Relaxed crystal structures

Co3B7O13I (R3c), relaxed in r2SCAN+U:
{"group": "R3c", "cell": {"a": 8.583, "c": 21.199}, "sites": [["Co", "18b", 0.0236, 0.5107, 0], ["B", "6a", 0, 0, 0.1014], ["B", "18b", 0.0026, 0.501, 0.2528], ["B", "18b", 0.1015, 0.2042, 0.4754], ["O", "6a", 0, 0, 0.4932], ["O", "18b", 0.0008, 0.1601, 0.6059], ["O", "18b", 0.0225, 0.2188, 0.9163], ["O", "18b", 0.0248, 0.4378, 0.6915], ["O", "18b", 0.0728, 0.3761, 0.134], ["I", "6a", 0, 0, 0.2573]]}

Co(IO3)4 (P21), relaxed in r2SCAN+U:
{"group": "P2_1", "cell": {"a": 10.038, "b": 5.188, "c": 9.711, "beta": 78.42}, "sites": [["Co", "2a", 0.7455, 0.15, 0.0063], ["I", "2a", 0.6959, 0.0435, 0.3481], ["I", "2a", 0.1871, 0.9597, 0.3237], ["I", "2a", 0.0382, 0.0007, 0.8373], ["I", "2a", 0.5177, 0.041, 0.8251], ["O", "2a", 0.7458, 0.9331, 0.1642], ["O", "2a", 0.7967, 0.7999, 0.4168], ["O", "2a", 0.567, 0.7897, 0.4024], ["O", "2a", 0.2824, 0.8571, 0.1492], ["O", "2a", 0.2944, 0.7939, 0.4204], ["O", "2a", 0.0486, 0.7286, 0.3428], ["O", "2a", 0.8589, 0.9014, 0.8893], ["O", "2a", 0.0857, 0.8133, 0.9873], ["O", "2a", 0.0834, 0.751, 0.7046], ["O", "2a", 0.3445, 0.9022, 0.8683], ["O", "2a", 0.5817, 0.9672, 0.9873], ["O", "2a", 0.594, 0.782, 0.7158]]}

CoI2O9 (P-3c1), relaxed in r2SCAN+U:
{"group": "P-3c1", "cell": {"a": 4.825, "c": 12.743}, "sites": [["Co", "2b", 0, 0, 0], ["I", "4d", "1/3", "2/3", 0.1573], ["O", "6f", 0.6412, 0, 0.25], ["O", "12g", 0.0171, 0.3264, 0.0831]]}

CoI2O8 (Ama2), relaxed in r2SCAN+U:
{"group": "Ama2", "cell": {"a": 14.036, "b": 5.017, "c": 8.524}, "sites": [["Co", "4a", 0, 0, 0.3333], ["I", "4a", 0, 0, 0.6836], ["I", "4b", 0.25, 0.8695, 0.5023], ["O", "8c", 0.0767, 0.884, 0.5081], ["O", "8c", 0.0737, 0.8188, 0.1959], ["O", "8c", 0.0747, 0.3126, 0.3254], ["O", "4b", 0.25, 0.6514, 0.663], ["O", "4b", 0.25, 0.651, 0.3416]]}
